Relaxed surfaces of Mg2Cu3Zn (R-3m)

Miller indices refer to the conventional cell with roughly a = 5.0 Å, c = 12.0 Å. A slab's termination, or an adsorbate's site, needn't be the most stable one. Unless it was free, the lattice is the bulk crystal's, which may come from another functional.

A (11-23) slab (30 Cu, 20 Mg and 10 Zn atoms), relaxed in r2SCAN+rVV10:
60
Lattice="8.5924 0 0 2.7259 9.4397 0 0 0 24.8829" pbc="T T F"
Cu 3.439 5.321 7.462
Mg 7.738 4.014 7.963
Mg 9.081 8.726 7.982
Zn 5.657 5.971 8.137
Zn 4.24 1.233 8.201
Cu 8.586 1.205 8.299
Cu 4.956 3.642 8.3
Cu 9.905 5.93 8.259
Mg 2.082 3.185 8.427
Mg 3.454 7.899 8.433
Cu 6.317 8.393 8.375
Cu 6.388 1.874 9.244
Cu 7.733 6.58 9.256
Mg 2.082 0.573 10.068
Mg 3.433 5.289 10.115
Cu 7.817 0.129 10.335
Cu 4.207 2.506 10.326
Zn 8.517 2.505 10.334
Cu 9.172 4.865 10.348
Cu 5.549 7.191 10.32
Zn 9.857 7.222 10.334
Mg 6.333 4.439 10.618
Mg 7.699 9.168 10.64
Cu 2.046 3.137 11.388
Cu 3.394 7.845 11.4
Mg 6.35 1.829 12.167
Mg 7.703 6.541 12.159
Cu 3.49 1.398 12.441
Cu 8.475 3.753 12.442
Cu 4.853 6.118 12.441
Zn 5.528 8.483 12.423
Cu 9.824 8.482 12.441
Zn 4.178 3.752 12.46
Mg 0.631 0.967 12.716
Mg 2.004 5.695 12.724
Cu 6.312 4.39 13.483
Cu 7.661 9.099 13.495
Mg 2.007 3.068 14.243
Mg 3.373 7.797 14.265
Zn 7.056 0.291 14.549
Cu 7.756 2.666 14.548
Zn 8.442 5.013 14.548
Cu 9.127 7.37 14.535
Cu 2.773 0.289 14.557
Cu 4.158 5.044 14.563
Mg 4.899 2.222 14.815
Mg 6.274 6.946 14.768
Cu 0.593 0.922 15.639
Cu 1.974 5.655 15.627
Mg 6.252 4.337 16.45
Cu 3.39 3.843 16.507
Mg 7.624 9.051 16.455
Cu 6.987 1.591 16.584
Cu 8.394 6.306 16.623
Cu 4.751 8.593 16.582
Zn 2.741 1.562 16.682
Zn 4.049 6.265 16.746
Mg 9.218 3.509 16.901
Mg 10.561 8.222 16.92
Cu 6.267 6.915 17.421

A (02-21) slab (30 Cu, 20 Mg and 10 Zn atoms), relaxed in r2SCAN+rVV10:
60
Lattice="8.4671 0 0 2.9346 9.5277 0 0 0 24.9402" pbc="T T F"
Zn 11.391 9.523 7.261
Mg 5.632 3.472 7.987
Mg 7.087 8.261 7.953
Cu 2.073 0.627 8.31
Cu 6.409 0.637 8.251
Cu 7.937 5.37 8.338
Cu 4.303 7.832 8.311
Mg 8.515 2.616 8.438
Cu 2.812 3.116 8.376
Cu 3.518 5.382 8.38
Mg 9.964 7.334 8.436
Zn 4.236 1.304 9.181
Zn 5.727 6.057 9.163
Mg 8.437 0.006 10.145
Mg 9.911 4.77 10.1
Cu 6.332 1.953 10.345
Cu 7.803 6.738 10.349
Cu 8.542 9.109 10.327
Cu 2.109 1.928 10.356
Cu 7.058 4.332 10.363
Cu 3.609 6.747 10.379
Mg 4.247 3.914 10.638
Mg 5.712 8.668 10.623
Zn 8.457 2.609 11.418
Zn 9.929 7.375 11.418
Mg 4.226 1.303 12.178
Mg 5.698 6.073 12.197
Cu 2.12 3.263 12.436
Cu 1.383 0.878 12.47
Cu 6.345 3.244 12.476
Cu 2.85 5.642 12.47
Cu 3.581 8.021 12.504
Cu 7.823 8.04 12.464
Mg 8.47 5.21 12.743
Mg 7.008 0.453 12.762
Zn 4.239 3.908 13.523
Zn 5.711 8.674 13.522
Mg 8.456 2.615 14.317
Mg 9.921 7.369 14.303
Cu 5.626 2.175 14.613
Cu 2.092 4.536 14.561
Cu 6.365 4.546 14.591
Cu 7.109 6.952 14.577
Cu 7.836 9.331 14.595
Cu 3.592 9.356 14.584
Mg 2.797 1.75 14.795
Mg 4.257 6.514 14.841
Zn 6.997 0.451 15.76
Zn 8.441 5.227 15.777
Mg 4.204 3.95 16.504
Mg 5.653 8.668 16.503
Cu 0.694 1.129 16.631
Cu 1.398 3.452 16.629
Cu 2.183 5.901 16.56
Cu 6.231 5.913 16.602
Cu 2.889 8.168 16.564
Cu 4.825 1.119 16.689
Mg 7.081 3.023 16.987
Mg 8.536 7.812 16.953
Zn 2.777 1.76 17.679

A (01-15) slab (30 Cu, 20 Mg and 10 Zn atoms), relaxed in r2SCAN+rVV10:
60
Lattice="8.5924 0 0 -2.8918 9.5408 0 0 0 24.771" pbc="T T F"
Cu 2.008 3.204 7.458
Mg 6.41 1.928 7.991
Mg 4.939 6.72 8.014
Zn 4.179 3.867 8.122
Zn 2.666 8.613 8.199
Cu 0.556 1.493 8.288
Cu -0.15 3.829 8.283
Cu -0.895 6.297 8.336
Cu -1.587 8.58 8.34
Mg 3.408 1.036 8.383
Mg 1.961 5.795 8.39
Cu 6.281 4.499 9.224
Cu 4.828 9.281 9.234
Mg 2.02 3.214 10.103
Mg 0.56 7.982 10.052
Zn 1.277 0.398 10.321
Cu 5.56 0.396 10.277
Cu 4.852 2.778 10.282
Zn -0.162 5.146 10.31
Cu 4.134 5.152 10.287
Cu 3.399 7.53 10.289
Mg 7.7 2.331 10.589
Mg 6.254 7.108 10.603
Cu 3.412 1.041 11.335
Cu 1.966 5.8 11.342
Mg 6.244 4.495 12.118
Mg 4.796 9.268 12.136
Cu 1.238 1.673 12.398
Zn 5.538 1.677 12.383
Cu 0.516 4.063 12.385
Zn 4.086 6.449 12.388
Cu -0.207 6.452 12.373
Cu -0.93 8.833 12.385
Mg 1.935 8.399 12.635
Mg 3.38 3.631 12.653
Cu 7.658 2.326 13.429
Cu 6.212 7.084 13.436
Mg 3.369 1.017 14.168
Mg 1.924 5.795 14.182
Cu 6.224 0.596 14.482
Zn 1.193 2.98 14.461
Cu 5.49 2.973 14.484
Cu 4.771 5.347 14.489
Zn -0.246 7.727 14.45
Cu 4.064 7.73 14.494
Mg 0.471 0.144 14.719
Mg -0.988 4.912 14.668
Cu 3.343 3.626 15.547
Cu 1.904 8.385 15.537
Cu 1.926 1.829 16.435
Mg 7.663 2.33 16.381
Mg 6.215 7.09 16.388
Cu -0.274 9.086 16.431
Cu 1.181 4.297 16.488
Cu 0.475 6.632 16.483
Zn 5.445 4.258 16.649
Zn 4.066 9.054 16.572
Mg 4.684 1.405 16.757
Mg 3.214 6.197 16.78
Cu -0.976 4.921 17.313

A (10-11) slab (12 Cu, 8 Mg and 4 Zn atoms), relaxed in r2SCAN+rVV10 with the first 8 atoms held:
24
Lattice="4.9127 0 0 -2.3838 4.2956 0 0 0 29.0332" pbc="T T F"
Cu 1.337 2.105 11.724
Mg 3.784 0.664 12.227
Cu 1.337 0.659 13.753
Zn 0.145 2.807 13.753
Cu 2.601 2.807 13.753
Mg 3.802 0.654 15.28
Cu -1.047 3.509 15.783
Mg 1.401 2.068 16.287
Mg 1.287 2.134 7.212
Cu 3.747 0.686 7.685
Mg -1.137 3.562 8.151
Cu 0.078 1.403 9.704
Zn 2.536 1.399 9.7
Cu 1.34 3.547 9.704
Mg -1.107 3.544 11.218
Cu -1.057 2.069 17.826
Zn -2.246 4.214 17.808
Cu 0.207 4.216 17.826
Mg 1.411 2.061 19.298
Cu 3.844 0.629 19.838
Mg -0.98 3.469 20.407
Cu 0.252 1.331 21.732
Cu 1.488 3.429 21.732
Zn 2.675 1.317 21.938

A (02-21) slab (15 Cu, 10 Mg and 5 Zn atoms), relaxed in r2SCAN+rVV10 with the first 11 atoms held:
30
Lattice="4.9847 0 0 -2.4924 8.092 0 0 0 24.1417" pbc="T T F"
Zn 0 7.324 10.61
Mg 2.492 3.651 11.408
Cu 1.246 1.063 11.672
Cu 3.739 1.063 11.672
Cu 0 5.109 11.672
Mg 2.492 6.568 11.935
Zn 0 2.895 12.734
Mg 0 7.313 13.532
Cu 0 0.68 13.796
Cu -1.246 4.726 13.796
Cu 1.246 4.726 13.796
Mg 0 4.359 7.176
Cu 2.492 6.003 7.518
Cu 1.193 1.767 7.563
Cu 3.792 1.767 7.563
Mg 0 7.381 7.643
Zn 2.492 3.678 8.348
Mg 2.492 8.069 9.288
Cu -1.242 5.473 9.549
Cu 1.242 5.473 9.549
Cu 2.492 1.467 9.582
Mg 0 2.911 9.836
Mg 2.492 2.149 14.002
Zn 2.492 6.533 14.939
Mg 0 2.871 15.707
Cu 1.283 0.311 15.828
Cu 3.702 0.311 15.828
Cu 2.492 4.271 15.874
Mg 0 5.87 16.189
Zn 2.492 2.124 16.878

A (11-23) slab (15 Cu, 10 Mg and 5 Zn atoms), relaxed in r2SCAN+rVV10 with the first 11 atoms held:
30
Lattice="4.9127 0 0 -2.3838 8.2551 0 0 0 24.0967" pbc="T T F"
Cu -1.047 4.836 10.599
Mg 1.401 1.076 11.385
Cu 3.866 2.578 11.655
Cu 0.218 6.706 11.655
Zn 2.674 6.706 11.655
Mg 1.418 4.08 11.925
Cu 3.866 0.321 12.712
Mg -0.983 4.816 13.498
Cu 0.218 2.191 13.768
Zn 2.674 2.191 13.768
Cu 1.482 6.318 13.768
Mg 3.825 1.789 7.192
Zn 0.181 7.456 7.418
Cu 1.364 3.403 7.51
Cu 2.563 7.474 7.574
Mg -1.119 4.863 7.672
Cu 1.357 1.098 8.453
Mg 1.399 5.581 9.286
Cu 2.613 2.959 9.549
Cu -1.023 7.078 9.543
Zn 0.149 2.961 9.553
Mg 3.803 0.341 9.849
Mg -0.962 7.833 13.989
Cu 1.479 4.056 14.84
Mg 3.93 0.29 15.694
Cu 1.451 1.791 15.845
Cu 2.807 5.909 15.783
Zn 0.314 5.877 15.958
Mg 3.907 3.343 16.136
Cu -0.929 7.829 16.638

A (21-34) slab (48 Cu, 32 Mg and 16 Zn atoms), relaxed in r2SCAN+rVV10:
96
Lattice="4.9127 0 0 0.2901 24.3599 0 0 0 25.7746" pbc="T T F"
Zn 2.884 24.279 7.24
Cu 0.371 24.253 7.386
Mg 1.566 21.752 7.849
Mg 1.459 6.521 7.914
Mg 1.455 9.587 7.935
Mg 1.592 18.684 7.895
Cu 4.05 20.325 7.943
Cu 3.914 8.18 7.99
Cu 1.355 1.971 8.064
Cu 1.514 14.15 8.163
Zn 0.138 4.037 8.504
Zn 0.274 16.211 8.49
Cu 2.544 4.024 8.693
Cu 2.691 16.209 8.675
Mg 3.949 13.644 9.206
Mg 3.813 1.548 9.275
Cu 3.879 6.036 9.283
Mg 3.93 10.623 9.319
Cu 1.514 12.058 9.268
Cu 4.021 18.212 9.264
Mg 4.093 22.762 9.356
Cu 1.672 24.282 9.368
Cu 0.375 20.23 10.041
Zn 2.825 20.236 10.028
Cu 0.237 8.041 10.076
Zn 2.69 8.047 10.079
Cu 3.89 4.012 10.737
Cu 4.028 16.181 10.717
Mg 1.408 2.476 10.782
Mg 1.419 5.529 10.781
Cu 1.487 10.085 10.759
Mg 1.548 14.632 10.763
Mg 1.557 17.701 10.76
Cu 1.638 22.268 10.766
Zn 0.289 12.122 11.422
Cu 2.749 12.118 11.447
Zn 0.439 24.308 11.483
Cu 2.906 24.301 11.473
Cu 3.875 1.975 12.183
Mg 3.934 6.524 12.185
Cu 1.485 8.057 12.2
Mg 3.951 9.578 12.194
Cu 4.01 14.141 12.151
Mg 4.07 18.693 12.155
Cu 1.634 20.222 12.16
Mg 4.093 21.758 12.189
Cu 0.223 3.997 12.898
Zn 2.678 3.995 12.897
Cu 0.358 16.162 12.876
Zn 2.815 16.164 12.877
Mg 1.423 1.467 13.62
Cu 1.483 6.018 13.624
Mg 1.542 10.581 13.58
Cu 4.008 12.102 13.575
Mg 1.559 13.636 13.589
Cu 1.618 18.184 13.592
Mg 1.69 22.761 13.585
Cu 4.149 24.297 13.615
Cu 2.743 8.042 14.328
Zn 0.432 20.212 14.292
Cu 2.877 20.218 14.301
Zn 0.291 8.037 14.353
Mg 3.936 2.458 15.014
Mg 3.945 5.527 15.012
Cu 4.005 10.075 15.015
Mg 4.074 14.63 14.994
Cu 1.603 16.147 15.038
Mg 4.085 17.683 14.993
Cu 4.145 22.251 15.009
Cu 1.465 3.978 15.058
Cu 0.344 12.118 15.698
Zn 2.803 12.112 15.696
Cu 0.495 24.289 15.733
Zn 2.958 24.283 15.746
Cu 4.111 20.237 16.407
Mg 1.69 21.758 16.418
Cu 1.472 1.947 16.511
Cu 3.979 8.102 16.507
Mg 1.563 9.536 16.456
Cu 1.614 14.123 16.492
Mg 1.68 18.612 16.499
Mg 1.544 6.515 16.569
Cu 2.802 3.951 17.1
Cu 2.949 16.136 17.082
Zn 0.306 3.948 17.284
Zn 0.442 16.122 17.271
Cu 3.979 6.01 17.612
Cu 4.138 18.188 17.711
Mg 4.038 10.573 17.839
Cu 1.579 11.979 17.784
Cu 1.733 24.194 17.832
Mg 3.901 1.476 17.879
Mg 4.034 13.638 17.86
Mg 4.217 22.767 17.925
Cu 0.5 20.266 18.389
Zn 2.899 20.24 18.535

A (21-31) slab (42 Cu, 28 Mg and 14 Zn atoms), relaxed in r2SCAN+rVV10:
84
Lattice="9.8254 0 0 2.2388 10.7877 0 0 0 25.6363" pbc="T T F"
Cu 3.576 4.88 7.432
Mg 3.632 0.274 7.528
Mg 8.546 0.272 7.542
Zn 2.33 2.797 7.91
Zn 7.274 2.82 7.985
Cu 4.818 2.803 8.092
Cu 5.907 8.105 8.103
Cu 10.841 8.108 8.107
Cu 9.717 2.761 8.169
Mg 10.88 5.339 8.507
Mg 6.005 5.362 8.547
Cu 6.099 0.856 8.747
Cu 1.217 0.846 8.771
Mg 3.5 7.129 8.934
Mg 8.421 7.129 8.972
Cu 8.446 4.313 9.519
Zn 7.18 9.624 9.529
Zn 2.27 9.633 9.553
Cu 9.624 9.65 9.585
Cu 4.713 9.652 9.601
Cu 3.532 4.194 9.665
Mg 3.636 1.415 10.25
Mg 8.549 1.413 10.26
Cu 5.969 7.639 10.431
Cu 10.886 7.634 10.429
Mg 1.114 3.111 10.624
Mg 6.039 3.117 10.62
Cu 1.19 0.267 11.195
Cu 6.104 0.283 11.157
Cu 2.303 5.645 11.24
Cu 7.211 5.649 11.212
Zn 4.753 5.654 11.228
Zn 9.67 5.65 11.198
Mg 3.502 8.212 11.798
Mg 8.415 8.219 11.795
Cu 8.481 3.675 12.006
Cu 3.57 3.673 12.065
Mg 5.904 9.906 12.196
Mg 10.821 9.903 12.202
Zn 2.385 1.672 12.825
Cu 4.84 1.676 12.818
Zn 7.295 1.681 12.811
Cu 9.753 1.676 12.818
Cu 5.96 7.07 12.818
Cu 10.872 7.07 12.818
Mg 1.099 4.238 13.434
Mg 6.015 4.235 13.44
Cu 3.438 10.465 13.63
Cu 8.349 10.468 13.571
Mg 3.504 5.922 13.841
Mg 8.417 5.929 13.839
Cu 8.49 3.086 14.442
Zn 2.249 8.49 14.438
Cu 4.708 8.492 14.424
Zn 7.166 8.486 14.408
Cu 9.616 8.495 14.396
Cu 3.576 3.07 14.479
Mg 3.641 0.235 15.016
Mg 8.566 0.242 15.012
Cu 5.95 6.502 15.205
Cu 10.859 6.507 15.207
Mg 1.132 1.94 15.376
Mg 6.044 1.938 15.386
Cu 7.206 4.489 16.036
Cu 8.388 9.947 15.972
Cu 2.295 4.491 16.052
Zn 4.74 4.516 16.108
Zn 9.65 4.507 16.084
Cu 3.474 9.827 16.117
Mg 3.498 7.012 16.664
Mg 8.419 7.012 16.702
Cu 3.581 2.497 16.89
Cu 8.463 2.507 16.865
Mg 5.914 8.779 17.089
Mg 10.864 8.802 17.13
Cu 4.862 0.55 17.544
Cu 9.789 0.592 17.468
Cu 6.012 6.035 17.534
Cu 10.903 6.033 17.529
Zn 2.407 0.533 17.651
Zn 7.35 0.556 17.726
Mg 1.134 3.081 18.094
Mg 6.049 3.079 18.108
Cu 8.343 9.261 18.204

A (11-20) slab (30 Cu, 20 Mg and 10 Zn atoms), relaxed in r2SCAN+rVV10:
60
Lattice="8.4671 0 0 2.9346 8.1198 0 0 0 26.7818" pbc="T T F"
Cu 6.514 0.031 7.427
Cu 4.888 8.088 7.427
Zn 4.234 0 8.35
Mg 8.501 1.564 8.411
Mg 5.595 2.498 8.429
Zn 1.467 4.06 8.447
Mg 5.807 5.622 8.429
Mg 2.901 6.556 8.411
Cu 2.838 2.041 8.563
Cu 8.563 6.079 8.563
Cu 7.762 3.996 9.517
Cu 3.639 4.124 9.517
Cu 6.31 0.007 9.75
Cu 5.092 8.112 9.75
Mg 4.233 1.526 10.947
Cu 7.09 2.028 10.92
Mg 1.435 2.527 10.923
Zn 5.701 4.06 10.867
Mg 9.967 5.593 10.923
Cu 4.312 6.092 10.92
Mg 7.169 6.593 10.947
Zn 0 0 10.958
Cu 3.567 4.039 12.07
Cu 7.835 4.08 12.07
Cu 6.357 0.019 12.208
Cu 5.044 8.101 12.208
Zn 4.234 0 13.42
Mg 8.477 1.522 13.415
Cu 2.85 2.03 13.391
Mg 5.691 2.538 13.367
Zn 1.467 4.06 13.362
Mg 5.711 5.582 13.367
Cu 8.551 6.09 13.391
Mg 2.925 6.598 13.415
Cu 7.811 4.041 14.574
Cu 3.591 4.079 14.574
Cu 2.134 0.02 14.711
Cu 9.268 8.099 14.711
Mg 1.468 2.534 15.835
Zn 5.701 4.06 15.824
Mg 9.934 5.586 15.835
Zn 0 0 15.915
Mg 4.266 1.533 15.859
Cu 7.078 2.032 15.862
Cu 4.324 6.087 15.862
Mg 7.136 6.587 15.859
Cu 3.544 4.067 17.031
Cu 7.858 4.053 17.031
Cu 6.406 0.064 17.264
Cu 4.996 8.056 17.264
Cu 2.863 2.019 18.219
Cu 8.539 6.1 18.219
Zn 4.234 0 18.335
Mg 8.573 1.562 18.353
Mg 5.667 2.496 18.37
Zn 1.467 4.06 18.432
Mg 5.735 5.624 18.37
Mg 2.829 6.558 18.353
Cu 7.654 4.029 19.355
Cu 3.748 4.091 19.355

A (10-14) slab (15 Cu, 10 Mg and 5 Zn atoms), relaxed in r2SCAN+rVV10 with the first 12 atoms held:
30
Lattice="4.9847 0 0 0 6.9987 0 0 0 25.3806" pbc="T T F"
Cu 2.492 3.296 10.853
Zn 0 6.795 10.853
Cu 1.246 1.521 12.081
Cu 3.739 1.521 12.081
Mg 0 4.139 12.072
Mg 2.492 5.901 12.09
Zn 2.492 3.245 13.309
Cu 0 6.744 13.309
Mg 2.492 0.588 14.527
Mg 0 2.351 14.546
Cu 1.246 4.969 14.537
Cu 3.739 4.969 14.537
Mg 0 4.157 7.263
Mg 2.492 6.119 7.275
Cu 1.232 1.577 7.402
Cu 3.753 1.577 7.402
Zn 2.492 3.428 8.271
Cu 0 6.724 8.308
Mg 2.492 0.706 9.7
Mg 0 2.452 9.703
Cu 1.251 5.057 9.663
Cu 3.733 5.057 9.663
Cu 2.492 3.21 15.748
Zn 0 6.7 15.732
Cu 1.244 1.444 16.961
Cu 3.74 1.444 16.961
Mg 0 4.018 17.033
Mg 2.492 5.916 17.125
Zn 2.492 3.229 18.14
Cu 0 6.606 18.073

A (10-17) slab (42 Cu, 28 Mg and 14 Zn atoms), relaxed in r2SCAN+rVV10:
84
Lattice="9.9694 0 0 -2.4924 10.8311 0 0 0 25.4282" pbc="T T F"
Cu 7.481 2.147 7.362
Mg -0.004 8.477 7.539
Mg 4.988 8.499 7.519
Zn -0.012 5.52 7.993
Zn 4.994 5.526 7.987
Cu 1.245 0.077 8.125
Cu 3.741 0.079 8.116
Cu 6.216 0.118 8.055
Cu 8.737 0.116 8.061
Mg -0.002 2.665 8.469
Mg 4.984 2.665 8.459
Cu 2.51 8.972 8.699
Cu 7.459 8.977 8.732
Mg 7.475 4.474 8.923
Mg 2.495 4.519 8.974
Zn 2.494 1.681 9.432
Cu -1.247 6.99 9.533
Cu 1.244 6.991 9.522
Cu 3.746 6.994 9.521
Cu 6.231 6.99 9.528
Zn 7.474 1.554 9.618
Mg -0.002 9.564 10.207
Mg 4.987 9.553 10.202
Cu 0.001 4.958 10.334
Cu 4.989 4.959 10.333
Mg 0.017 0.448 10.583
Mg 4.969 0.454 10.574
Cu 1.245 2.977 11.128
Cu 3.741 2.977 11.129
Zn 2.494 8.417 11.09
Zn 7.474 8.397 11.128
Cu 6.229 2.978 11.162
Cu 8.724 2.981 11.161
Mg 2.494 5.543 11.707
Mg 7.474 5.53 11.693
Cu 2.491 0.996 11.909
Cu 7.48 0.99 11.974
Mg -0.001 7.246 12.11
Mg 4.987 7.246 12.112
Zn 0 4.391 12.714
Zn 4.985 4.391 12.714
Cu -1.246 9.806 12.714
Cu 1.248 9.811 12.704
Cu 3.739 9.806 12.714
Cu 6.229 9.802 12.724
Mg 0.001 1.536 13.318
Mg 4.982 1.536 13.316
Cu 2.49 7.792 13.455
Cu 7.478 7.785 13.519
Mg 7.476 3.239 13.721
Mg 2.495 3.251 13.735
Zn 2.496 0.384 14.3
Zn 7.475 0.364 14.338
Cu -1.245 5.805 14.3
Cu 1.245 5.801 14.267
Cu 3.74 5.804 14.266
Cu 6.228 5.805 14.3
Mg -0.017 8.334 14.845
Mg 5 8.328 14.855
Cu -0.001 3.824 15.094
Cu 4.981 3.823 15.095
Mg 7.48 10.049 15.221
Mg 2.49 10.06 15.226
Zn 2.495 7.228 15.81
Cu 1.247 1.791 15.895
Cu 3.739 1.791 15.9
Cu 6.223 1.788 15.907
Cu 8.725 1.79 15.906
Zn 7.475 7.1 15.996
Mg 2.494 4.308 16.505
Mg 7.474 4.262 16.455
Cu 0.018 10.636 16.696
Cu 4.967 10.641 16.729
Mg 0.002 6.117 16.96
Mg 4.985 6.116 16.969
Cu -1.245 8.704 17.303
Cu 6.229 8.702 17.312
Zn 0.012 3.262 17.435
Zn 4.975 3.256 17.441
Cu 1.232 8.665 17.367
Cu 3.754 8.664 17.373
Mg 0.004 0.305 17.889
Mg 4.982 0.282 17.909
Cu 2.488 6.634 18.066

A (21-34) slab (24 Cu, 16 Mg and 8 Zn atoms), relaxed in r2SCAN+rVV10 with the first 18 atoms held:
48
Lattice="4.9127 0 0 0.145 12.1799 0 0 0 25.0642" pbc="T T F"
Cu 0.218 8.07 10.745
Zn 2.674 8.07 10.745
Mg 1.401 2.478 11.455
Cu 3.866 4.005 11.461
Mg 1.418 5.531 11.466
Cu 1.482 10.095 11.461
Zn 0.29 12.12 12.177
Cu 2.746 12.12 12.177
Cu 3.866 1.965 12.893
Mg 3.929 6.528 12.887
Cu 1.482 8.055 12.893
Mg 3.947 9.581 12.898
Cu 0.218 3.99 13.609
Zn 2.674 3.99 13.609
Mg 1.418 1.451 14.33
Cu 1.482 6.015 14.325
Mg 1.546 10.578 14.319
Cu 4.011 12.105 14.325
Mg 3.834 2.466 7.189
Mg 3.83 5.549 7.224
Cu 1.386 4.126 7.262
Cu 3.895 10.104 7.462
Zn 2.659 12.164 7.783
Cu 0.163 12.158 7.972
Mg 1.418 9.601 8.515
Cu 1.346 1.984 8.557
Mg 1.395 6.584 8.608
Cu 3.884 8.016 8.571
Zn 0.155 3.997 9.342
Cu 2.614 3.991 9.351
Cu 3.868 6.037 10.049
Cu 1.502 12.139 10.018
Mg 3.798 1.465 10.06
Mg 3.931 10.586 10.067
Zn 0.288 8.053 15.029
Cu 2.737 8.058 15.028
Cu 1.445 4.003 15.72
Mg 3.938 5.536 15.723
Mg 3.929 2.389 15.822
Cu 4.008 10.08 15.803
Cu 0.429 12.095 16.39
Zn 2.841 12.082 16.57
Cu 1.476 1.965 17.035
Cu 3.985 7.969 17.123
Mg 1.55 6.549 17.23
Mg 1.521 9.609 17.173
Cu 2.748 4.055 17.703
Zn 0.239 4.03 17.849
